Relaxed point defects in ZnAl2GeN4 (I-42m)

Each is one defect in a periodic cell, named by the atoms that it adds and removes. Nearby atoms may have rearranged, and its site needn't be the most stable one. Unless it was free, the lattice is the bulk crystal's, which may come from another functional.

Cr in place of one Zn atom (Al20CrGe10N40Zn9, charge -2), relaxed in r2SCAN:
80
Lattice="-4.4616 0 8.7248 -8.9233 4.4616 0 -6.6925 -6.6925 -4.3624" pbc="T T T"
N -7.841 -5.546 -3.258
N -9.97 -3.431 -3.255
Al -11.213 -4.438 -2.253
Al -6.668 -4.515 -2.219
Al -8.928 -2.258 -2.212
Al -11.119 0.028 -2.182
Al -13.36 -2.083 -2.078
N -10.138 -5.63 -1.216
N -7.741 -3.298 -1.177
N -10.09 -1.191 -1.161
N -5.636 -1.216 -1.156
N -12.177 -3.242 -1.15
N -12.159 1.196 -1.122
N -14.565 -1.088 -1.02
Ge -6.873 2.398 -0.216
Zn -8.937 -4.487 -0.041
Ge -6.704 -2.251 -0.019
Ge -15.635 -2.218 0.023
Ge -11.125 -2.235 0.001
Zn -8.914 0.01 -0.022
Zn -4.529 0.058 -0.007
Ge -11.088 2.301 0.018
Zn -13.35 0.058 0.057
Cr -8.572 4.096 0.285
N -14.544 -3.296 1.103
N -10.097 -3.3 1.14
N -7.755 -1.199 1.127
N -3.311 -1.165 1.128
N -5.779 1.303 1.053
N -5.665 -3.264 1.168
N -16.696 -1.171 1.153
N -12.194 -1.206 1.15
N -10.132 1.14 1.157
N -7.88 3.424 1.67
Al -2.204 -0.011 2.136
Al -6.731 0.054 2.114
Al -11.155 -4.502 2.173
Al -17.881 -2.253 2.188
Al -13.39 -2.257 2.162
Al -8.92 -2.259 2.178
Al -4.474 -2.21 2.17
Al -15.641 -0.007 2.181
Al -11.169 -0.029 2.183
Al -9.073 2.216 2.282
N -16.701 -3.416 3.086
N -10.006 -5.543 3.202
N -12.343 -3.441 3.189
N -7.895 -3.438 3.228
N -14.434 -1.058 3.187
N -9.979 -1.082 3.208
N -5.541 -1.013 3.168
N -12.352 1.04 3.202
N -7.922 1.02 3.214
N -10.073 3.422 3.33
Zn -15.629 -2.259 4.325
Zn -11.15 -2.286 4.341
Zn -6.691 -2.237 4.328
Ge -13.397 -0.016 4.346
Ge -4.469 0.014 4.318
Zn -6.697 2.236 4.291
Ge -13.361 -4.511 4.353
Ge -8.97 -4.534 4.368
Ge -8.916 -0.052 4.357
Zn -11.197 2.199 4.416
N -9.955 -3.42 5.513
N -12.34 -1.099 5.455
N -7.858 -1.073 5.508
N -16.744 -1.029 5.512
N -9.962 0.995 5.491
N -14.421 1.06 5.48
N -5.522 1.054 5.463
N -12.367 3.421 5.47
Al -11.146 -0.069 6.499
Al -6.658 -0.014 6.535
Al -8.883 2.194 6.49
Al -8.893 -2.257 6.552
Al -13.37 2.25 6.55
N -12.218 1.065 7.456
N -5.614 -1.16 7.556
N -7.73 1.155 7.554

Cr in place of one Zn atom (Al20CrGe10N40Zn9, charge +1, atomic moments summing to 2.6 μB), loosely relaxed in r2SCAN:
80
Lattice="-4.4616 0 8.7248 -8.9233 4.4616 0 -6.6925 -6.6925 -4.3624" pbc="T T T"
N -7.833 -5.55 -3.284
N -9.961 -3.425 -3.215
Al -11.149 -4.464 -2.182
Al -6.68 -4.457 -2.171
Al -13.368 -2.229 -2.154
Al -8.919 -2.232 -2.184
Al -11.146 -0.001 -2.181
N -10.096 -5.649 -1.158
N -7.741 -3.29 -1.155
N -12.187 1.195 -1.152
N -12.193 -3.285 -1.144
N -14.568 -1.184 -1.142
N -10.105 -1.188 -1.149
N -5.649 -1.188 -1.144
N -7.744 1.188 -1.145
Zn -8.925 -4.462 -0.003
Ge -15.617 -2.231 0.007
Ge -11.149 -2.231 0.001
Ge -6.695 -2.238 0
Zn -13.38 0.005 0.005
Zn -8.922 -0.008 -0.004
Zn -4.468 -0.003 -0.004
Ge -11.162 2.22 0.017
Ge -6.674 2.211 -0.007
Cr -8.902 4.446 0
N -14.567 -3.277 1.147
N -10.105 -3.286 1.146
N -5.646 -3.283 1.145
N -12.198 -1.182 1.142
N -7.743 -1.193 1.144
N -3.278 -1.182 1.145
N -10.099 1.184 1.148
N -16.671 -1.183 1.15
N -5.646 1.181 1.153
N -7.747 3.282 1.155
Al -11.174 -4.451 2.164
Al -17.841 -2.239 2.166
Al -13.387 -2.222 2.177
Al -8.93 -2.233 2.18
Al -4.466 -2.236 2.18
Al -15.615 -0.004 2.181
Al -11.154 -0.004 2.184
Al -6.698 -0.009 2.18
Al -2.232 -0.015 2.187
Al -8.927 2.213 2.208
N -10.023 -5.531 3.242
N -16.804 -3.41 3.219
N -12.337 -3.408 3.212
N -7.89 -3.431 3.212
N -14.433 -1.045 3.22
N -9.97 -1.049 3.218
N -5.508 -1.049 3.212
N -12.337 1.048 3.215
N -7.873 1.039 3.221
N -9.969 3.414 3.218
Ge -13.396 -4.448 4.337
Ge -8.913 -4.452 4.383
Zn -15.608 -2.231 4.361
Zn -11.156 -2.224 4.363
Zn -6.695 -2.232 4.353
Ge -13.383 0.002 4.362
Ge -8.925 -0.005 4.366
Ge -4.46 0.001 4.352
Zn -11.154 2.222 4.363
Zn -6.694 2.232 4.356
N -9.971 -3.415 5.513
N -16.799 -1.055 5.514
N -12.338 -1.045 5.51
N -7.868 -1.05 5.509
N -9.971 1.045 5.511
N -5.508 1.048 5.496
N -14.435 1.055 5.51
N -12.337 3.415 5.505
Al -8.92 -2.222 6.544
Al -11.153 -0.003 6.543
Al -6.7 0.02 6.527
Al -13.375 2.224 6.526
Al -8.927 2.233 6.538
N -5.618 -1.132 7.607
N -7.746 1.183 7.576

Cr in place of one Zn atom (Al40CrGe20N80Zn19, charge +2, atomic moments summing to 1.8 μB), relaxed in r2SCAN:
160
Lattice="8.9233 4.4616 -8.7248 4.4616 -8.9233 -8.7248 -4.4616 8.9233 -8.7248" pbc="T T T"
N 7.877 3.418 -22.95
Zn 6.681 2.227 -21.795
Zn 6.693 6.691 -21.797
N 7.878 1.052 -20.663
N 5.502 3.412 -20.657
N 7.874 5.509 -20.658
N 5.505 7.876 -20.665
Al 6.694 0.002 -19.629
Al 4.462 2.222 -19.628
Al 8.924 2.234 -19.623
Al 6.69 4.459 -19.622
Al 4.46 6.689 -19.629
Al 6.699 8.908 -19.638
N 7.743 -1.181 -18.593
N 5.644 1.183 -18.595
N 10.112 1.187 -18.591
N 3.248 3.251 -18.6
N 7.74 3.277 -18.593
N 5.639 5.641 -18.592
N 5.643 10.103 -18.599
Ge 11.139 -2.212 -17.489
Zn 8.933 -0.001 -17.45
Ge 6.694 -2.229 -17.449
Zn 4.48 0 -17.449
Ge 2.249 2.249 -17.409
Ge 6.698 2.227 -17.449
Zn 4.46 4.456 -17.447
Ge 2.232 6.695 -17.448
Ge 6.688 6.69 -17.448
Zn 4.461 8.907 -17.448
N 12.28 -3.356 -16.386
N 1.107 -1.102 -16.386
N 7.741 -3.275 -16.301
N 5.646 -1.183 -16.301
N 10.137 -1.214 -16.296
N 3.284 1.182 -16.298
N 7.748 1.177 -16.305
N 1.183 3.284 -16.296
N 5.648 3.276 -16.306
N 3.28 5.645 -16.305
N 7.738 5.648 -16.305
N 5.644 7.744 -16.302
N 3.281 10.105 -16.296
Al 4.465 -2.22 -15.263
Al 8.922 -2.238 -15.263
Al 6.699 -0.001 -15.269
Al 4.48 2.237 -15.26
Al 8.93 2.228 -15.275
Al 2.242 4.475 -15.256
Al 6.695 4.464 -15.274
Al 4.463 6.694 -15.268
Al 2.222 8.913 -15.256
Al 6.683 8.926 -15.269
Al 11.136 -4.49 -15.239
Al 2.251 0.032 -15.239
Al 0.033 2.248 -15.239
Al 4.431 11.141 -15.239
N 5.505 -3.41 -14.232
N 9.985 -3.415 -14.237
N 3.402 -1.043 -14.237
N 7.883 -1.048 -14.232
N 1.048 1.047 -14.226
N 5.512 1.043 -14.233
N 9.976 1.041 -14.239
N -1.047 3.396 -14.24
N 3.423 3.414 -14.229
N 7.879 3.412 -14.239
N 1.046 5.508 -14.231
N 5.513 5.51 -14.233
N 3.418 7.88 -14.231
N 1.041 9.974 -14.228
N 5.512 9.993 -14.24
Ge 4.459 -4.458 -13.09
Ge 8.923 -4.465 -13.082
Zn 2.233 -2.225 -13.072
Zn 6.694 -2.229 -13.086
Ge 0.002 0.001 -13.065
Ge 4.465 0.006 -13.081
Ge 8.929 0.001 -13.09
Zn 2.245 2.239 -13.071
Zn 6.697 2.231 -13.101
Ge 0.006 4.456 -13.087
Ge 4.47 4.468 -13.085
Zn 2.232 6.694 -13.086
Zn 6.687 6.708 -13.101
Ge -0.006 8.921 -13.085
Ge 4.459 8.932 -13.087
N 5.508 -5.521 -11.935
N 3.421 -3.41 -11.94
N 7.875 -3.418 -11.94
N 1.052 -1.043 -11.933
N 5.513 -1.04 -11.94
N 3.424 1.053 -11.933
N 7.879 1.062 -11.935
N 1.048 3.413 -11.939
N 5.53 3.414 -11.932
N -1.048 5.503 -11.944
N 3.418 5.508 -11.94
N 7.879 5.511 -11.947
N 1.046 7.88 -11.94
N 5.512 7.885 -11.943
N -1.066 9.974 -11.931
Al 4.432 -6.671 -10.933
Al 6.685 -4.457 -10.909
Al 2.228 -4.443 -10.913
Al 4.466 -2.224 -10.904
Al 2.236 0.006 -10.897
Al 6.702 -0.001 -10.909
Al 0.002 2.231 -10.898
Al 4.463 2.243 -10.903
Al 8.955 2.213 -10.933
Al 2.232 4.463 -10.904
Al 6.678 4.495 -10.933
Al 0.013 6.684 -10.916
Al 4.451 6.704 -10.916
Al -2.215 8.893 -10.933
N 3.284 -5.638 -9.874
N 5.648 -3.277 -9.871
N 3.287 -1.176 -9.868
N 7.74 -1.181 -9.871
N 1.186 1.187 -9.867
N 5.678 1.214 -9.875
N -1.186 3.278 -9.867
N 3.282 3.282 -9.87
N 1.182 5.646 -9.867
N 5.643 5.645 -9.876
N -1.179 7.743 -9.876
N 5.566 -7.816 -9.786
N 7.82 3.358 -9.786
Ge -2.213 6.677 -8.763
Cr 4.462 -8.922 -8.724
Zn 4.465 -4.441 -8.723
Ge 2.237 -2.225 -8.723
Zn 0.001 0.002 -8.724
Zn 4.465 0.009 -8.722
Ge 2.228 2.238 -8.724
Ge 6.676 2.216 -8.684
Zn -0.007 4.466 -8.725
Zn 4.445 4.465 -8.724
N 3.282 -3.278 -7.577
N 1.187 -1.183 -7.58
N 5.645 -1.179 -7.58
N 3.277 1.189 -7.581
N 1.178 3.288 -7.58
N 5.641 3.283 -7.573
N -1.211 5.679 -7.571
Al -0.004 2.236 -6.55
Al 2.243 -4.461 -6.543
Al 4.462 -2.228 -6.543
Al 2.231 0.001 -6.548
Al 4.446 2.228 -6.535
Al 2.227 4.466 -6.543
N 3.413 -1.045 -5.508
N 1.046 1.052 -5.514
N -1.05 3.424 -5.515
N 3.413 3.421 -5.508
Zn 2.239 -2.241 -4.376
Ge 0.001 0.001 -4.383
Zn 2.229 2.233 -4.376
N 1.046 -1.046 -3.222

Cr in place of one Zn atom (Al40CrGe20N80Zn19, charge -1, atomic moments summing to 3.7 μB), relaxed in r2SCAN:
160
Lattice="8.9233 4.4616 -8.7248 4.4616 -8.9233 -8.7248 -4.4616 8.9233 -8.7248" pbc="T T T"
N 7.874 3.412 -22.946
Zn 6.688 2.233 -21.813
Zn 6.699 6.69 -21.824
N 7.873 1.048 -20.665
N 5.506 3.416 -20.665
N 7.876 5.511 -20.663
N 5.514 7.872 -20.67
Al 6.688 0.003 -19.631
Al 4.455 2.235 -19.628
Al 8.921 2.234 -19.634
Al 6.69 4.465 -19.633
Al 4.462 6.694 -19.633
N 7.733 -1.181 -18.599
N 5.645 1.188 -18.596
N 10.102 1.188 -18.599
N 3.296 3.298 -18.589
N 7.738 3.282 -18.597
N 5.648 5.651 -18.596
N 5.654 10.096 -18.599
Ge 11.151 -2.229 -17.451
Zn 8.916 0.006 -17.456
Ge 6.697 6.696 -17.45
Zn 4.465 8.927 -17.454
Ge 6.693 -2.23 -17.448
Zn 4.46 0.004 -17.446
Ge 2.232 2.234 -17.448
Ge 6.691 2.236 -17.449
Zn 4.466 4.47 -17.444
N 7.738 -3.278 -16.302
N 12.148 -3.224 -16.257
N 1.238 -1.236 -16.255
N 5.647 -1.182 -16.302
N 10.088 -1.165 -16.31
N 3.291 1.192 -16.3
N 7.735 1.188 -16.303
N 1.188 3.293 -16.303
N 5.649 3.284 -16.3
N 7.743 5.648 -16.302
N 3.28 5.653 -16.3
N 5.649 7.741 -16.304
N 3.274 10.094 -16.303
Al 11.163 -4.467 -15.281
Al 4.458 -2.23 -15.272
Al 8.928 -2.229 -15.272
Al 2.223 0.007 -15.28
Al 6.693 0.001 -15.266
Al 11.152 -0.006 -15.272
Al 0.006 2.222 -15.282
Al 4.466 2.234 -15.266
Al 8.922 2.229 -15.266
Al 2.232 4.466 -15.27
Al 6.695 4.465 -15.266
Al 4.464 6.698 -15.268
Al 2.231 8.92 -15.27
Al 4.456 11.164 -15.282
N 5.51 -3.411 -14.235
N 9.965 -3.419 -14.233
N 3.421 -1.041 -14.232
N 7.876 -1.049 -14.235
N 9.97 1.045 -14.234
N 1.051 1.051 -14.221
N 5.515 1.053 -14.229
N -1.04 3.421 -14.234
N 3.416 3.419 -14.236
N 7.876 3.415 -14.235
N 1.05 5.512 -14.232
N 5.509 5.514 -14.235
N 3.413 7.875 -14.232
N 1.047 9.968 -14.236
N 5.503 9.965 -14.233
Ge 4.462 -4.457 -13.086
Ge 8.921 -4.46 -13.088
Zn 2.225 -2.226 -13.099
Zn 6.693 -2.23 -13.087
Ge 0 0.001 -13.088
Ge 4.466 0 -13.088
Ge 8.923 -0.002 -13.087
Zn 2.237 2.231 -13.089
Zn 6.697 2.238 -13.075
Ge 0.003 4.462 -13.088
Ge 4.462 4.464 -13.087
Zn 2.231 6.693 -13.087
Zn 6.694 6.699 -13.086
Ge 0 8.923 -13.087
Ge 4.46 8.925 -13.088
N 7.873 5.512 -11.953
N 5.504 -5.502 -11.942
N 3.41 -3.408 -11.945
N 7.874 -3.413 -11.94
N 1.048 -1.047 -11.939
N 5.512 -1.047 -11.939
N 3.418 1.047 -11.94
N 7.882 1.042 -11.942
N 1.052 3.415 -11.94
N 5.503 3.422 -11.941
N -1.042 5.509 -11.939
N 3.413 5.511 -11.942
N 1.05 7.875 -11.942
N 5.505 7.878 -11.939
N -1.041 9.965 -11.941
Al 4.456 -6.7 -10.893
Al 2.229 -4.457 -10.908
Al 6.694 -4.465 -10.903
Al 4.462 -2.23 -10.908
Al 2.234 -0.002 -10.908
Al 6.692 0.006 -10.903
Al 0.004 2.229 -10.909
Al 4.469 2.228 -10.903
Al 8.929 2.241 -10.894
Al -2.228 4.459 -10.908
Al 2.236 4.46 -10.906
Al 6.701 4.468 -10.892
Al 0.005 6.693 -10.904
Al 4.458 6.694 -10.904
Al -2.239 8.918 -10.892
N 5.698 -7.686 -9.918
N 3.271 -5.633 -9.874
N 5.645 -3.276 -9.873
N 3.276 -1.187 -9.871
N 7.741 -1.184 -9.873
N 1.186 1.182 -9.873
N 5.628 1.165 -9.864
N 7.687 3.226 -9.918
N -1.178 3.276 -9.875
N 3.279 3.275 -9.871
N 1.191 5.644 -9.874
N 5.631 5.65 -9.871
N -1.168 7.737 -9.871
Zn 4.459 -4.463 -8.729
Ge 2.227 -2.232 -8.726
Ge 6.693 -2.23 -8.727
Zn 0 0.001 -8.725
Zn 4.458 -0.006 -8.719
Ge 2.234 2.228 -8.724
Ge 6.692 2.229 -8.724
Zn 0.008 4.458 -8.731
Zn 4.464 4.46 -8.72
Ge -2.227 6.693 -8.726
Cr -4.46 8.923 -8.723
N 3.275 -3.278 -7.579
N 1.181 -1.184 -7.577
N 5.644 -1.189 -7.576
N 3.275 1.18 -7.575
N 1.189 3.276 -7.579
N 5.633 3.272 -7.575
N -1.164 5.628 -7.586
Al 4.46 -2.234 -6.544
Al 2.229 -0.002 -6.541
Al 0.003 2.234 -6.542
Al 4.458 2.229 -6.542
Al -2.227 4.469 -6.547
Al 2.231 4.462 -6.542
N 3.415 -1.05 -5.51
N 1.048 1.049 -5.511
N -1.046 3.418 -5.51
N 3.409 3.411 -5.505
Zn 2.23 -2.235 -4.361
Ge 0.001 0.001 -4.361
Zn 2.228 2.226 -4.35
N 1.051 -1.049 -3.228

Cr in place of one Zn atom (Al20CrGe10N40Zn9, charge +3, atomic moments summing to 0.9 μB), relaxed in HSE06:
80
Lattice="-4.4616 0 8.7248 -8.9233 4.4616 0 -6.6925 -6.6925 -4.3624" pbc="T T T"
Cr -15.613 -2.23 -4.359
N -7.756 -5.626 -3.365
N -9.928 -3.463 -3.217
Al -11.157 -4.464 -2.19
Al -8.911 -2.238 -2.184
Al -11.119 0.003 -2.164
Al -6.636 -4.435 -2.14
Al -13.354 -2.179 -2.137
N -10.1 -5.65 -1.173
N -12.208 -3.281 -1.164
N -7.736 -3.302 -1.161
N -7.747 1.18 -1.153
N -14.571 -1.189 -1.129
N -10.104 -1.209 -1.144
N -5.656 -1.191 -1.138
N -12.151 1.229 -1.148
Ge -6.673 2.205 -0.068
Zn -13.393 -4.452 -0.008
Zn -8.925 -4.466 -0.007
Ge -15.617 -2.228 0.025
Ge -11.152 -2.241 -0.002
Ge -6.697 -2.244 0
Zn -13.365 0.013 0.02
Zn -8.922 -0.027 0
Zn -4.492 0.002 -0.001
Ge -11.176 2.209 0.07
N -7.854 3.399 0.996
N -14.567 -3.27 1.15
N -10.111 -3.302 1.149
N -5.656 -3.287 1.142
N -12.186 -1.192 1.137
N -7.743 -1.207 1.141
N -3.291 -1.177 1.147
N -5.694 1.225 1.144
N -16.683 -1.189 1.161
N -10.101 1.18 1.152
Al -11.2 -4.438 2.143
Al -17.825 -2.279 2.146
Al -13.385 -2.21 2.176
Al -8.933 -2.238 2.178
Al -4.485 -2.244 2.187
Al -15.615 -0.011 2.185
Al -11.155 -0.019 2.196
Al -6.714 -0.007 2.17
Al -2.257 -0.05 2.214
Al -8.974 2.207 2.222
N -7.919 -3.462 3.215
N -16.794 -3.411 3.218
N -12.331 -3.413 3.214
N -14.429 -1.042 3.228
N -9.955 -1.049 3.225
N -5.519 -1.039 3.206
N -12.344 1.044 3.215
N -7.881 1.063 3.204
N -9.96 3.43 3.226
N -10.083 -5.626 3.371
Ge -13.405 -4.438 4.297
Zn -6.699 -2.236 4.344
Ge -4.465 -0.003 4.331
Ge -8.89 -4.438 4.432
Zn -15.587 -2.235 4.365
Zn -11.149 -2.213 4.367
Ge -13.382 0.003 4.363
Ge -8.92 0.002 4.36
Zn -11.156 2.21 4.358
N -9.958 -3.41 5.523
N -16.782 -1.05 5.522
N -12.347 -1.046 5.504
N -7.856 -1.041 5.511
N -9.964 1.039 5.506
N -5.495 1.039 5.493
N -14.43 1.067 5.515
N -12.347 3.428 5.495
Al -11.152 -0.019 6.531
Al -6.712 0.05 6.501
Al -13.336 2.208 6.501
Al -8.923 2.23 6.523
Al -8.913 -2.203 6.557
N -7.743 1.178 7.577
N -5.527 -1.062 7.731

Cr in place of one Zn atom (Al20CrGe10N40Zn9, charge +2, atomic moments summing to 1.8 μB), relaxed in HSE06:
80
Lattice="-4.4616 0 8.7248 -8.9233 4.4616 0 -6.6925 -6.6925 -4.3624" pbc="T T T"
Cr -15.612 -2.231 -4.36
N -7.789 -5.593 -3.306
N -9.935 -3.455 -3.216
Al -11.156 -4.464 -2.186
Al -6.656 -4.445 -2.157
Al -13.363 -2.199 -2.154
Al -8.913 -2.236 -2.182
Al -11.13 0.002 -2.171
N -10.104 -5.652 -1.164
N -12.204 -3.28 -1.158
N -7.735 -3.295 -1.155
N -14.569 -1.187 -1.134
N -10.106 -1.203 -1.145
N -5.654 -1.191 -1.14
N -12.162 1.22 -1.148
N -7.74 1.183 -1.149
Zn -13.39 -4.456 -0.004
Zn -8.924 -4.466 -0.005
Ge -15.616 -2.229 0.015
Ge -11.153 -2.238 -0.002
Ge -6.695 -2.241 0
Zn -13.369 0.011 0.011
Zn -8.922 -0.018 0
Zn -4.484 0.003 -0.001
Ge -11.162 2.223 0.042
Ge -6.685 2.22 -0.041
N -14.568 -3.27 1.147
N -10.112 -3.295 1.147
N -5.654 -3.284 1.143
N -12.189 -1.191 1.139
N -7.741 -1.203 1.143
N -3.286 -1.182 1.144
N -10.107 1.182 1.148
N -5.683 1.216 1.145
N -7.82 3.363 1.057
N -16.675 -1.19 1.155
Al -11.183 -4.446 2.159
Al -17.83 -2.263 2.16
Al -13.385 -2.217 2.178
Al -8.931 -2.237 2.179
Al -4.477 -2.239 2.184
Al -15.615 -0.009 2.183
Al -11.155 -0.012 2.191
Al -6.708 -0.005 2.173
Al -2.249 -0.033 2.2
Al -8.955 2.215 2.204
N -7.911 -3.454 3.215
N -16.796 -3.416 3.22
N -12.337 -3.415 3.216
N -14.428 -1.043 3.226
N -9.958 -1.047 3.222
N -5.515 -1.041 3.21
N -12.344 1.043 3.215
N -7.881 1.056 3.208
N -9.963 3.425 3.222
N -10.051 -5.593 3.31
Ge -13.392 -4.452 4.322
Zn -6.699 -2.237 4.348
Ge -4.464 -0.004 4.343
Ge -8.906 -4.453 4.407
Zn -15.594 -2.237 4.366
Zn -11.151 -2.22 4.365
Ge -13.382 0.002 4.364
Ge -8.921 0.002 4.36
Zn -11.154 2.216 4.359
N -9.958 -3.413 5.517
N -16.787 -1.047 5.516
N -12.345 -1.046 5.506
N -7.862 -1.041 5.509
N -9.963 1.04 5.507
N -5.498 1.041 5.498
N -14.429 1.06 5.512
N -12.344 3.423 5.5
Al -11.152 -0.012 6.536
Al -6.706 0.032 6.518
Al -13.354 2.215 6.518
Al -8.922 2.23 6.53
Al -8.916 -2.212 6.551
N -7.741 1.183 7.579
N -5.56 -1.096 7.67

Cr in place of one Zn atom (Al20CrGe10N40Zn9, charge +1, atomic moments summing to 2.6 μB), loosely relaxed in HSE06:
80
Lattice="-4.4616 0 8.7248 -8.9233 4.4616 0 -6.6925 -6.6925 -4.3624" pbc="T T T"
Cr -15.611 -2.23 -4.349
N -7.846 -5.533 -3.284
N -9.956 -3.433 -3.218
Al -11.152 -4.466 -2.184
Al -6.677 -4.448 -2.173
Al -13.368 -2.232 -2.162
Al -8.922 -2.233 -2.183
Al -11.145 -0.002 -2.176
N -10.102 -5.651 -1.154
N -7.739 -3.285 -1.152
N -12.192 -3.281 -1.144
N -14.573 -1.189 -1.149
N -10.109 -1.194 -1.144
N -5.654 -1.19 -1.144
N -12.176 1.204 -1.146
N -7.735 1.186 -1.144
Zn -8.927 -4.461 0.001
Ge -15.618 -2.228 0.002
Ge -11.151 -2.234 0
Ge -6.693 -2.237 -0.003
Zn -13.378 0.004 0.001
Zn -8.92 -0.01 0
Zn -4.463 -0.005 -0.007
Ge -11.153 2.226 0.019
Ge -6.676 2.211 -0.008
N -14.573 -3.269 1.141
N -10.112 -3.282 1.148
N -5.651 -3.28 1.141
N -12.193 -1.186 1.139
N -7.735 -1.198 1.144
N -3.276 -1.19 1.142
N -10.104 1.184 1.146
N -5.647 1.183 1.144
N -7.742 3.276 1.134
N -16.667 -1.189 1.151
Al -11.174 -4.45 2.172
Al -17.84 -2.241 2.172
Al -13.388 -2.219 2.174
Al -8.927 -2.234 2.181
Al -4.467 -2.237 2.182
Al -15.615 -0.003 2.182
Al -11.154 -0.006 2.186
Al -6.694 -0.008 2.18
Al -2.24 -0.015 2.185
Al -8.924 2.213 2.198
N -16.805 -3.418 3.221
N -12.346 -3.408 3.211
N -7.896 -3.437 3.218
N -14.431 -1.042 3.222
N -9.963 -1.047 3.22
N -5.506 -1.048 3.216
N -12.343 1.042 3.217
N -7.878 1.036 3.219
N -9.962 3.421 3.211
N -10.027 -5.536 3.258
Ge -13.397 -4.449 4.333
Ge -8.919 -4.456 4.382
Zn -15.609 -2.233 4.363
Zn -11.156 -2.225 4.361
Zn -6.695 -2.233 4.358
Ge -13.384 0.002 4.363
Ge -8.921 -0.005 4.364
Ge -4.461 -0.003 4.352
Zn -11.155 2.226 4.358
Zn -6.695 2.23 4.358
N -9.962 -3.413 5.511
N -16.802 -1.047 5.512
N -12.346 -1.045 5.506
N -7.871 -1.044 5.512
N -14.429 1.05 5.512
N -9.967 1.041 5.504
N -5.499 1.042 5.499
N -12.343 3.421 5.508
Al -8.919 -2.222 6.55
Al -11.155 -0.006 6.537
Al -6.696 0.018 6.532
Al -13.372 2.221 6.532
Al -8.928 2.233 6.532
N -5.607 -1.129 7.623
N -7.743 1.191 7.571

Cr in place of one Zn atom (Al20CrGe10N40Zn9, charge -1, atomic moments summing to 3.7 μB), relaxed in HSE06:
80
Lattice="-4.4616 0 8.7248 -8.9233 4.4616 0 -6.6925 -6.6925 -4.3624" pbc="T T T"
N -7.932 -5.452 -3.169
N -9.981 -3.403 -3.224
Al -11.151 -4.461 -2.185
Al -6.69 -4.471 -2.192
Al -13.392 -2.227 -2.194
Al -8.924 -2.237 -2.182
Al -11.152 0.003 -2.179
N -10.113 -5.653 -1.144
N -12.19 -3.267 -1.144
N -7.731 -3.269 -1.14
N -14.572 -1.189 -1.137
N -10.107 -1.186 -1.144
N -5.646 -1.191 -1.144
N -12.212 1.17 -1.139
N -7.726 1.177 -1.145
Zn -8.923 -4.468 -0.001
Ge -15.615 -2.233 -0.001
Ge -11.152 -2.229 -0.001
Ge -6.691 -2.23 0.001
Zn -13.391 -0.007 0.002
Zn -8.92 0.001 -0.001
Zn -4.45 -0.006 0
Ge -11.152 2.227 -0.003
Ge -6.688 2.229 0.004
Cr -8.921 4.456 -0.002
N -14.57 -3.279 1.142
N -10.111 -3.268 1.142
N -5.65 -3.275 1.147
N -16.654 -1.194 1.144
N -12.199 -1.191 1.146
N -7.733 -1.187 1.147
N -3.276 -1.199 1.149
N -10.114 1.175 1.146
N -5.63 1.171 1.141
N -7.678 3.217 1.195
Al -11.158 -4.47 2.189
Al -17.858 -2.234 2.191
Al -13.388 -2.233 2.178
Al -8.92 -2.235 2.183
Al -4.463 -2.232 2.183
Al -15.622 0.001 2.183
Al -11.154 -0.005 2.18
Al -6.688 0.003 2.181
Al -2.22 -0.003 2.17
Al -8.925 2.239 2.168
N -9.914 -5.45 3.166
N -16.798 -3.426 3.212
N -12.349 -3.412 3.215
N -7.863 -3.401 3.225
N -14.428 -1.042 3.213
N -9.968 -1.047 3.217
N -5.503 -1.045 3.219
N -12.343 1.036 3.216
N -7.888 1.034 3.217
N -9.967 3.413 3.227
Zn -6.693 2.232 4.345
Ge -13.385 -4.462 4.366
Ge -8.925 -4.46 4.357
Zn -15.625 -2.228 4.358
Zn -11.153 -2.24 4.36
Zn -6.684 -2.226 4.375
Ge -13.385 -0.005 4.363
Ge -8.923 -0.005 4.361
Ge -4.46 0.002 4.361
Zn -11.155 2.229 4.36
N -9.962 -3.412 5.508
N -16.796 -1.035 5.505
N -12.339 -1.05 5.506
N -7.884 -1.039 5.509
N -14.417 1.035 5.508
N -9.968 1.038 5.505
N -5.508 1.046 5.494
N -12.34 3.414 5.496
Al -8.918 -2.234 6.546
Al -11.152 -0.006 6.544
Al -8.922 2.227 6.541
Al -6.681 0.003 6.554
Al -13.378 2.239 6.556
N -5.704 -1.246 7.529
N -7.739 1.191 7.577
